Relaxed crystal structures

V5CAs3 (P63/mcm), relaxed in r2SCAN:
{"group": "P6_3/mcm", "cell": {"a": 7.119, "c": 5.237}, "sites": [["V", "4d", "1/3", "2/3", 0], ["V", "6g", 0.2235, 0, 0.25], ["C", "2b", 0, 0, 0], ["As", "6g", 0.5975, 0, 0.25]]}

V5CAs3 (P63/mcm), no spin, relaxed in r2SCAN:
{"group": "P6_3/mcm", "cell": {"a": 7.096, "c": 5.228}, "sites": [["V", "4d", "1/3", "2/3", 0], ["V", "6g", 0.2234, 0, 0.25], ["C", "2b", 0, 0, 0], ["As", "6g", 0.5975, 0, 0.25]]}

Ti5Si3C (P63/mcm), relaxed in PBEsol:
{"group": "P6_3/mcm", "cell": {"a": 7.407, "c": 5.108}, "sites": [["Ti", "4d", "1/3", "2/3", 0], ["Ti", "6g", 0.2319, 0, 0.25], ["Si", "6g", 0.5938, 0, 0.25], ["C", "2b", 0, 0, 0]]}

Nd5Si3C (P63/mcm), relaxed in r2SCAN:
{"group": "P6_3/mcm", "cell": {"a": 8.779, "c": 6.798}, "sites": [["Nd", "4d", "1/3", "2/3", 0], ["Nd", "6g", 0.2227, 0, 0.25], ["Si", "6g", 0.5875, 0, 0.25], ["C", "2b", 0, 0, 0]]}

Nd5Si3N (P63/mcm), relaxed in r2SCAN:
{"group": "P6_3/mcm", "cell": {"a": 8.74, "c": 6.658}, "sites": [["Nd", "4d", "1/3", "2/3", 0], ["Nd", "6g", 0.2233, 0, 0.25], ["Si", "6g", 0.5952, 0, 0.25], ["N", "2b", 0, 0, 0]]}

Er5Ge3C (P63/mcm), relaxed in r2SCAN:
{"group": "P6_3/mcm", "cell": {"a": 8.357, "c": 6.41}, "sites": [["Er", "4d", "1/3", "2/3", 0], ["Er", "6g", 0.2199, 0, 0.25], ["Ge", "6g", 0.5895, 0, 0.25], ["C", "2b", 0, 0, 0]]}
